Relaxed surfaces of HgBe3Te4 (P63mc)

Miller indices refer to the conventional cell with roughly a = 8.2 Å, c = 6.8 Å. A slab's termination, or an adsorbate's site, needn't be the most stable one. Unless it was free, the lattice is the bulk crystal's, which may come from another functional.

A (11-20) slab (18 Be, 6 Hg and 24 Te atoms), relaxed in r2SCAN+rVV10 with the first 16 atoms held:
48
Lattice="6.8202 0 0 0 14.2851 0 0 0 24.7294" pbc="T T F"
Te 5.761 1.098 11.254
Te 2.351 13.187 11.254
Be 3.299 1.157 11.356
Be 6.709 13.128 11.356
Be 6.709 5.986 11.472
Be 3.299 8.299 11.472
Te 2.351 6.045 11.574
Te 5.761 8.241 11.574
Hg 0 2.381 13.476
Te 2.75 2.381 13.476
Be 3.299 4.829 13.476
Te 5.761 4.946 13.476
Te 2.351 9.339 13.476
Be 6.709 9.456 13.476
Hg 3.41 11.904 13.476
Te 6.16 11.904 13.476
Te 2.287 6.142 6.919
Te 5.697 8.143 6.919
Te 5.768 1.244 7.27
Te 2.358 13.041 7.27
Be 0.092 6.308 7.767
Be 3.502 7.977 7.767
Be 3.509 0.742 7.884
Be 0.099 13.543 7.884
Hg 3.324 4.904 9.184
Hg 6.734 9.381 9.184
Be 6.686 2.28 9.293
Be 3.276 12.005 9.293
Te 2.355 2.237 9.356
Te 6.111 4.747 9.416
Te 2.701 9.538 9.416
Te 5.765 12.049 9.356
Te 2.377 6.049 15.383
Te 5.787 8.236 15.383
Be 6.73 5.977 15.468
Be 3.32 8.308 15.468
Be 3.279 1.189 15.64
Be 6.689 13.096 15.64
Te 5.758 1.09 15.749
Te 2.348 13.195 15.749
Be 0.184 2.69 17.015
Be 3.594 11.595 17.015
Hg 3.646 4.394 17.23
Hg 0.236 9.892 17.23
Te 6.285 4.873 17.601
Te 2.875 9.412 17.601
Te 2.344 2.061 17.712
Te 5.754 12.224 17.712

A (10-10) slab (12 Be, 4 Hg and 16 Te atoms), relaxed in r2SCAN+rVV10:
32
Lattice="6.8202 0 0 0 8.2475 0 0 0 26.1643" pbc="T T F"
Te 6.303 0 7.04
Te 5.765 4.124 7.062
Hg 3.697 0 7.538
Be 3.556 4.124 7.828
Be 6.597 2.137 8.276
Be 6.597 6.111 8.276
Te 2.296 2.201 8.431
Te 2.296 6.047 8.431
Te 5.723 2.229 10.581
Te 5.723 6.018 10.581
Be 3.265 2.107 10.709
Be 3.265 6.141 10.709
Te 2.307 4.124 11.719
Be 6.659 4.124 11.8
Te 2.702 0 11.924
Hg 6.764 0 11.857
Te 6.112 4.124 14.24
Hg 3.354 4.124 14.307
Be 3.249 0 14.364
Te 5.717 0 14.445
Be 6.675 2.017 15.455
Be 6.675 6.231 15.455
Te 2.313 1.895 15.584
Te 2.313 6.353 15.584
Te 5.706 1.923 17.733
Te 5.706 6.325 17.733
Be 3.186 1.987 17.889
Be 3.186 6.261 17.889
Be 0.145 0 18.336
Hg 0.287 4.124 18.626
Te 2.355 0 19.102
Te 2.893 4.124 19.124

A (11-20) slab (18 Be, 6 Hg and 24 Te atoms), relaxed in r2SCAN+rVV10:
48
Lattice="6.8202 0 0 0 14.2851 0 0 0 26.5148" pbc="T T F"
Te 5.735 1.261 7.047
Te 2.325 13.024 7.047
Be 3.494 0.713 7.646
Be 0.084 13.572 7.646
Te 2.284 2.174 9.111
Be 6.592 2.349 9.097
Te 6.268 4.796 9.061
Te 2.858 9.489 9.061
Be 3.181 11.936 9.097
Te 5.694 12.111 9.111
Hg 3.643 4.545 9.497
Hg 0.233 9.74 9.497
Te 5.695 1.09 11.026
Te 2.285 13.195 11.026
Be 3.231 1.161 11.162
Be 6.672 5.899 11.209
Be 3.262 8.386 11.209
Be 6.641 13.124 11.162
Te 2.316 6.094 11.337
Te 5.726 8.192 11.337
Te 2.679 2.412 13.257
Hg 6.738 2.36 13.257
Be 3.262 4.871 13.257
Te 5.728 4.949 13.257
Te 2.318 9.336 13.257
Be 6.672 9.414 13.257
Hg 3.328 11.925 13.257
Te 6.089 11.873 13.257
Te 2.316 6.094 15.178
Te 5.726 8.192 15.178
Be 6.672 5.899 15.306
Be 3.262 8.386 15.306
Be 3.231 1.161 15.353
Be 6.641 13.124 15.353
Te 5.695 1.09 15.489
Te 2.285 13.195 15.489
Hg 3.643 4.545 17.018
Hg 0.233 9.74 17.018
Te 2.284 2.174 17.403
Be 6.592 2.349 17.418
Be 3.181 11.936 17.418
Te 5.694 12.111 17.403
Te 6.268 4.796 17.454
Te 2.858 9.489 17.454
Be 3.494 0.713 18.869
Be 0.084 13.572 18.869
Te 5.735 1.261 19.468
Te 2.325 13.024 19.468

A (21-30) slab (24 Be, 8 Hg and 32 Te atoms), relaxed in r2SCAN+rVV10:
64
Lattice="6.8202 0 0 0 21.8209 0 0 0 24.2285" pbc="T T F"
Te 5.7 19.747 6.965
Te 5.74 8.656 7.186
Te 2.324 6.174 7.609
Te 2.814 17.051 7.646
Be 3.542 19.307 7.778
Be 3.5 8.218 7.863
Hg 0.164 17.561 7.923
Te 5.719 1.443 8.147
Be 0.071 6.809 8.121
Te 6.282 12.476 8.464
Te 2.251 21.198 8.536
Be 6.567 21.091 8.806
Be 3.546 1.347 8.983
Be 6.602 10.098 9
Hg 3.661 12.303 8.956
Te 2.292 9.91 9.052
Be 3.247 5.538 9.79
Te 5.729 5.621 9.831
Be 3.271 16.351 9.936
Te 5.736 16.225 10.026
Hg 6.722 2.988 10.168
Te 2.682 3.132 10.351
Be 6.673 13.953 10.369
Te 2.314 14.148 10.481
Te 5.706 9.217 11.14
Hg 3.307 20.319 11.078
Te 6.084 20.268 11.137
Be 3.232 9.285 11.255
Te 2.311 7.029 11.521
Be 6.663 7.011 11.603
Be 6.657 17.844 11.63
Te 2.313 17.781 11.667
Be 3.253 2.341 12.625
Be 3.247 13.328 12.598
Te 5.723 13.392 12.562
Te 5.721 2.323 12.707
Be 6.642 0.066 12.973
Te 2.296 0.135 13.088
Te 2.674 10.905 13.092
Hg 6.717 10.853 13.151
Te 5.725 17.024 13.747
Te 6.092 6.22 13.878
Be 3.263 17.22 13.86
Hg 3.311 6.364 14.061
Te 2.326 14.947 14.203
Be 6.681 14.822 14.292
Te 2.319 3.731 14.398
Be 6.657 3.814 14.439
Be 0.136 8.004 15.245
Be 3.192 21.075 15.228
Te 5.702 21.263 15.177
Hg 0.251 18.87 15.273
Be 3.156 10.081 15.422
Te 5.662 9.975 15.693
Te 2.871 18.697 15.764
Be 3.481 2.543 16.108
Te 2.309 7.909 16.082
Hg 3.574 13.612 16.306
Be 0.09 1.134 16.365
Be 0.132 11.866 16.45
Te 5.734 3.178 16.62
Te 6.224 14.121 16.583
Te 2.33 0.696 17.042
Te 2.29 11.426 17.263
